Relaxed surfaces of NiRh2S4 (Fd-3m)

Miller indices refer to the conventional cell with roughly a = 9.7 Å. A slab's termination, or an adsorbate's site, needn't be the most stable one. Unless it was free, the lattice is the bulk crystal's, which may come from another functional.

A (110) slab (12 Ni, 24 Rh and 48 S atoms), relaxed in RPBE with the first 40 atoms held:
84
Lattice="12.0095 0 0 -4.0032 11.3227 0 0 0 23.0899" pbc="T T F"
S 4.343 1.963 6.001
S 5.665 3.698 6.001
S 8.346 7.624 6.001
S -2.341 9.36 6.001
S 9.81 1.578 6.062
S 0.198 4.083 6.062
S 1.804 7.239 6.062
S 4.201 9.745 6.062
Rh 7.803 2.787 6.199
Rh 2.205 2.874 6.199
Rh -0.203 8.449 6.199
Rh 6.208 8.535 6.199
Rh 9.007 0 7.741
S 1.037 1.506 7.683
S 8.971 4.155 7.683
Rh 1.001 5.661 7.741
S 5.04 7.168 7.683
S 0.965 9.816 7.683
Ni 5.005 0.701 7.758
S 7.098 1.373 7.79
Rh -1.001 2.831 7.753
S 2.91 4.288 7.79
Ni 5.003 4.961 7.758
Ni 9.008 6.362 7.758
S -0.909 7.035 7.79
Rh 3.002 8.492 7.753
S 6.913 9.949 7.79
Ni -3.004 10.622 7.758
S 9.96 1.449 9.387
S 0.048 4.212 9.387
S 1.954 7.11 9.387
S 4.051 9.874 9.387
Rh 2.002 2.831 9.47
Rh 8.006 2.831 9.47
Rh 0 8.492 9.47
Rh 6.005 8.492 9.47
S 3.955 1.449 9.552
S 6.052 4.212 9.552
S 7.958 7.11 9.552
S -1.954 9.874 9.552
Rh 3.002 0 11.158
Ni 11.03 0.687 11.15
S 1.114 1.469 11.239
S 7.027 1.551 11.246
Rh 5.004 2.831 11.159
S 2.98 4.11 11.246
S 8.894 4.192 11.239
Ni -1.022 4.975 11.15
Rh 7.005 5.661 11.158
Ni 3.024 6.348 11.15
S 5.117 7.131 11.239
S -0.979 7.212 11.246
Rh -3.002 8.492 11.159
S 6.984 9.772 11.246
S 0.887 9.853 11.239
Ni 2.981 10.636 11.15
S 10.02 1.405 12.923
S 3.915 1.485 12.866
S 6.093 4.176 12.866
S -0.012 4.257 12.923
S 2.014 7.066 12.923
S 7.918 7.147 12.866
S -1.914 9.837 12.866
S 3.991 9.918 12.923
Rh 8.083 2.781 13.037
Rh 1.925 2.88 13.037
Rh 0.077 8.443 13.037
Rh 5.928 8.542 13.037
Ni 5.215 0.559 14.315
Ni 4.793 5.103 14.315
Ni 9.218 6.22 14.315
Ni -3.214 10.764 14.315
Rh 9.007 0 14.383
Rh -1.001 2.831 14.378
Rh 1.001 5.661 14.383
Rh 3.002 8.492 14.378
S 7.161 1.343 14.784
S 0.875 1.533 14.788
S 9.133 4.128 14.788
S 2.847 4.318 14.784
S -0.845 7.005 14.784
S 4.878 7.195 14.788
S 1.126 9.789 14.788
S 6.85 9.979 14.784

A (110) slab with S added as an adsorbate (12 Ni, 24 Rh and 49 S atoms), relaxed in RPBE with the first 40 atoms held:
85
Lattice="12.0095 0 0 -4.0032 11.3227 0 0 0 23.0899" pbc="T T F"
S 4.343 1.963 6.001
S 5.665 3.698 6.001
S 8.346 7.624 6.001
S -2.341 9.36 6.001
S 9.81 1.578 6.062
S 0.198 4.083 6.062
S 1.804 7.239 6.062
S 4.201 9.745 6.062
Rh 7.803 2.787 6.199
Rh 2.205 2.874 6.199
Rh -0.203 8.449 6.199
Rh 6.208 8.535 6.199
Rh 9.007 0 7.741
S 1.037 1.506 7.683
S 8.971 4.155 7.683
Rh 1.001 5.661 7.741
S 5.04 7.168 7.683
S 0.965 9.816 7.683
Ni 5.005 0.701 7.758
S 7.098 1.373 7.79
Rh -1.001 2.831 7.753
S 2.91 4.288 7.79
Ni 5.003 4.961 7.758
Ni 9.008 6.362 7.758
S -0.909 7.035 7.79
Rh 3.002 8.492 7.753
S 6.913 9.949 7.79
Ni -3.004 10.622 7.758
S 9.96 1.449 9.387
S 0.048 4.212 9.387
S 1.954 7.11 9.387
S 4.051 9.874 9.387
Rh 2.002 2.831 9.47
Rh 8.006 2.831 9.47
Rh 0 8.492 9.47
Rh 6.005 8.492 9.47
S 3.955 1.449 9.552
S 6.052 4.212 9.552
S 7.958 7.11 9.552
S -1.954 9.874 9.552
Ni -1.022 5.005 11.136
Ni 3.035 6.339 11.147
Ni 2.952 10.625 11.135
Rh 2.983 0.019 11.165
Ni 11.015 0.697 11.161
S 1.09 1.476 11.237
S 7.037 1.542 11.244
Rh 5.023 2.826 11.169
S 8.904 4.185 11.236
Rh 7.017 5.645 11.168
S 5.139 7.131 11.249
S -1.004 7.227 11.234
Rh 8.983 8.504 11.165
S 6.969 9.793 11.243
S 0.864 9.872 11.226
S 2.988 4.089 11.255
S 1.977 7.088 12.821
S -1.93 9.85 12.843
S 3.921 1.493 12.861
S 6.119 4.157 12.9
S 0.066 4.4 12.906
S 7.911 7.139 12.859
S 3.88 9.795 12.906
S 10.061 1.379 13.027
Rh 8.125 2.748 13.026
Rh 0.054 8.456 13.041
Rh 1.888 2.88 13.05
Rh 5.915 8.578 13.051
Ni 5.278 0.618 14.306
Rh -0.746 2.888 14.336
Ni 4.783 5.108 14.301
Ni 9.187 6.138 14.297
Rh 5.034 11.065 14.337
Ni -3.17 10.733 14.364
Rh 1.019 5.886 14.479
Rh 2.789 8.396 14.474
S 7.323 1.217 14.731
S 9.304 4.015 14.734
S 2.791 4.385 14.707
S 4.791 7.224 14.704
S -0.991 7.126 14.788
S 0.958 9.885 14.791
S 6.953 9.878 14.846
S 1.01 1.471 14.85
S 1.75 7.251 16.261

A (110) slab with S added as an adsorbate (12 Ni, 24 Rh and 49 S atoms), relaxed in RPBE with the first 44 atoms held:
85
Lattice="12.0095 0 0 -4.0032 11.3227 0 0 0 23.0899" pbc="T T F"
S 7.156 1.352 5.826
S 0.891 1.539 5.823
S 9.117 4.123 5.823
S 2.852 4.309 5.826
S -0.851 7.013 5.826
S 4.894 7.2 5.823
S 1.111 9.784 5.823
S 6.855 9.971 5.826
Rh 9.007 0 6.181
Rh -1.001 2.831 6.183
Rh 1.001 5.661 6.181
Rh 3.002 8.492 6.183
Ni 5.212 0.556 6.265
Ni 4.796 5.105 6.265
Ni 9.215 6.218 6.265
Ni -3.21 10.767 6.265
S 9.999 1.421 7.64
Rh 8.069 2.783 7.585
Rh 1.939 2.878 7.585
S 0.008 4.24 7.64
S 1.993 7.082 7.64
Rh 0.063 8.444 7.585
Rh 5.942 8.54 7.585
S 4.012 9.902 7.64
S 3.917 1.485 7.721
S 6.09 4.176 7.721
S 7.921 7.147 7.721
S -1.916 9.837 7.721
Rh 3.002 0 9.387
Ni 11.009 0.708 9.387
S 1.096 1.449 9.387
S 7.006 1.517 9.387
Rh 5.004 2.831 9.387
S 3.002 4.145 9.387
S 8.912 4.212 9.387
Ni -1.001 4.954 9.387
Rh 7.005 5.661 9.387
Ni 3.002 6.369 9.387
S 5.099 7.11 9.387
S -1.001 7.178 9.387
Rh -3.002 8.492 9.387
S 7.005 9.806 9.387
S 0.905 9.874 9.387
Ni 3.002 10.615 9.387
S 3.974 1.422 11.015
S 6.034 4.24 11.015
S 7.951 7.099 11.004
S -1.946 9.885 11.004
Rh 2.018 2.829 11.124
Rh 7.99 2.833 11.124
Rh 0.008 8.489 11.123
Rh 5.997 8.495 11.123
S 9.947 1.463 11.204
S 0.061 4.199 11.204
S 1.962 7.104 11.217
S 4.043 9.88 11.217
Rh -1.001 2.831 12.842
Ni 9.026 6.367 12.789
S -0.877 7.021 12.793
Rh 3.002 8.492 12.841
S 6.882 9.964 12.793
Ni -3.021 10.617 12.789
Rh 8.995 0.03 12.85
Ni 4.999 0.69 12.865
S 1.003 1.502 12.869
S 7.054 1.452 12.851
S 2.954 4.209 12.851
S 9.005 4.16 12.869
Ni 5.008 4.972 12.865
Rh 1.013 5.631 12.85
S 5.041 7.184 12.899
S 0.964 9.8 12.899
Rh 2.125 2.785 14.406
Rh 7.883 2.876 14.406
Rh -0.198 8.438 14.388
Rh 6.203 8.546 14.388
S 9.834 1.559 14.531
S 0.174 4.102 14.531
S 1.808 7.225 14.533
S 8.354 7.626 14.547
S -2.35 9.358 14.547
S 4.197 9.759 14.533
S 3.981 1.441 14.747
S 6.027 4.22 14.747
S 5.004 2.831 15.933

A (110) slab (12 Ni, 24 Rh and 48 S atoms), relaxed in RPBE with the first 40 atoms held:
84
Lattice="12.0095 0 0 -4.0032 11.3227 0 0 0 23.0899" pbc="T T F"
S 4.343 1.963 6.001
S 5.665 3.698 6.001
S 8.346 7.624 6.001
S -2.341 9.36 6.001
S 9.81 1.578 6.062
S 0.198 4.083 6.062
S 1.804 7.239 6.062
S 4.201 9.745 6.062
Rh 7.803 2.787 6.199
Rh 2.205 2.874 6.199
Rh -0.203 8.449 6.199
Rh 6.208 8.535 6.199
Rh 9.007 0 7.741
S 1.037 1.506 7.683
S 8.971 4.155 7.683
Rh 1.001 5.661 7.741
S 5.04 7.168 7.683
S 0.965 9.816 7.683
Ni 5.005 0.701 7.758
S 7.098 1.373 7.79
Rh -1.001 2.831 7.753
S 2.91 4.288 7.79
Ni 5.003 4.961 7.758
Ni 9.008 6.362 7.758
S -0.909 7.035 7.79
Rh 3.002 8.492 7.753
S 6.913 9.949 7.79
Ni -3.004 10.622 7.758
S 9.96 1.449 9.387
S 0.048 4.212 9.387
S 1.954 7.11 9.387
S 4.051 9.874 9.387
Rh 2.002 2.831 9.47
Rh 8.006 2.831 9.47
Rh 0 8.492 9.47
Rh 6.005 8.492 9.47
S 3.955 1.449 9.552
S 6.052 4.212 9.552
S 7.958 7.11 9.552
S -1.954 9.874 9.552
Ni -1.034 5 11.129
Ni 3.045 6.322 11.124
Ni 2.953 10.635 11.129
Rh 2.99 0.016 11.17
Ni 11.014 0.697 11.168
S 1.092 1.473 11.242
S 7.039 1.542 11.243
Rh 5.022 2.827 11.158
S 8.9 4.187 11.236
Rh 7.012 5.652 11.157
S 5.136 7.135 11.249
Rh 8.986 8.499 11.172
S 0.863 9.864 11.241
S 2.99 4.082 11.253
S -0.995 7.238 11.253
S 6.968 9.789 11.252
S 1.98 7.031 12.816
S 3.922 1.497 12.872
S 6.108 4.162 12.893
S 0.04 4.344 12.859
S 7.901 7.14 12.875
S -1.916 9.838 12.854
S 3.891 9.814 12.879
S 10.048 1.382 13.044
Rh 8.109 2.762 13.035
Rh 1.888 2.867 13.054
Rh 0.076 8.459 13.072
Rh 5.913 8.591 13.06
Ni 4.75 5.16 14.246
Ni 5.285 0.625 14.302
Rh -0.739 2.9 14.338
Ni 9.191 6.136 14.291
Rh 2.76 8.438 14.342
Rh 5.018 11.052 14.332
Rh 0.971 5.781 14.376
Ni -3.172 10.728 14.364
S 7.33 1.233 14.742
S 9.295 4.011 14.741
S 4.704 7.264 14.749
S 1.015 1.465 14.848
S 2.79 4.407 14.753
S -0.934 7.03 14.803
S 1.029 9.893 14.829
S 6.952 9.874 14.849

A (110) slab (12 Ni, 24 Rh and 48 S atoms), relaxed in RPBE with the first 44 atoms held:
84
Lattice="12.0095 0 0 -4.0032 11.3227 0 0 0 23.0899" pbc="T T F"
S 7.156 1.352 5.826
S 0.891 1.539 5.823
S 9.117 4.123 5.823
S 2.852 4.309 5.826
S -0.851 7.013 5.826
S 4.894 7.2 5.823
S 1.111 9.784 5.823
S 6.855 9.971 5.826
Rh 9.007 0 6.181
Rh -1.001 2.831 6.183
Rh 1.001 5.661 6.181
Rh 3.002 8.492 6.183
Ni 5.212 0.556 6.265
Ni 4.796 5.105 6.265
Ni 9.215 6.218 6.265
Ni -3.21 10.767 6.265
S 9.999 1.421 7.64
Rh 8.069 2.783 7.585
Rh 1.939 2.878 7.585
S 0.008 4.24 7.64
S 1.993 7.082 7.64
Rh 0.063 8.444 7.585
Rh 5.942 8.54 7.585
S 4.012 9.902 7.64
S 3.917 1.485 7.721
S 6.09 4.176 7.721
S 7.921 7.147 7.721
S -1.916 9.837 7.721
Rh 3.002 0 9.387
Ni 11.009 0.708 9.387
S 1.096 1.449 9.387
S 7.006 1.517 9.387
Rh 5.004 2.831 9.387
S 3.002 4.145 9.387
S 8.912 4.212 9.387
Ni -1.001 4.954 9.387
Rh 7.005 5.661 9.387
Ni 3.002 6.369 9.387
S 5.099 7.11 9.387
S -1.001 7.178 9.387
Rh -3.002 8.492 9.387
S 7.005 9.806 9.387
S 0.905 9.874 9.387
Ni 3.002 10.615 9.387
S 3.945 1.433 11.002
S 6.062 4.229 11.002
S 7.95 7.094 11.002
S -1.945 9.891 11.002
Rh 2.004 2.835 11.129
Rh 8.004 2.826 11.129
Rh -0.003 8.488 11.128
Rh 6.007 8.496 11.128
S 9.964 1.455 11.212
S 0.044 4.207 11.212
S 1.957 7.117 11.213
S 4.047 9.867 11.213
Ni 4.998 0.699 12.811
S 7.091 1.369 12.798
Rh -1.001 2.831 12.844
S 2.917 4.292 12.798
Ni 5.01 4.962 12.811
Ni 9.004 6.36 12.809
S -0.912 7.03 12.796
Rh 3.002 8.492 12.848
S 6.917 9.954 12.796
Ni -3 10.624 12.809
Rh 9.005 0.002 12.852
S 1.04 1.507 12.907
S 8.968 4.155 12.907
Rh 1.003 5.66 12.852
S 5.044 7.169 12.907
S 0.961 9.815 12.907
Rh 7.798 2.784 14.386
Rh 2.21 2.877 14.386
Rh -0.208 8.446 14.387
Rh 6.213 8.538 14.387
S 9.807 1.579 14.533
S 0.2 4.083 14.533
S 1.8 7.238 14.534
S 4.205 9.746 14.534
S 4.345 1.964 14.571
S 5.663 3.697 14.571
S 8.349 7.624 14.569
S -2.344 9.36 14.569
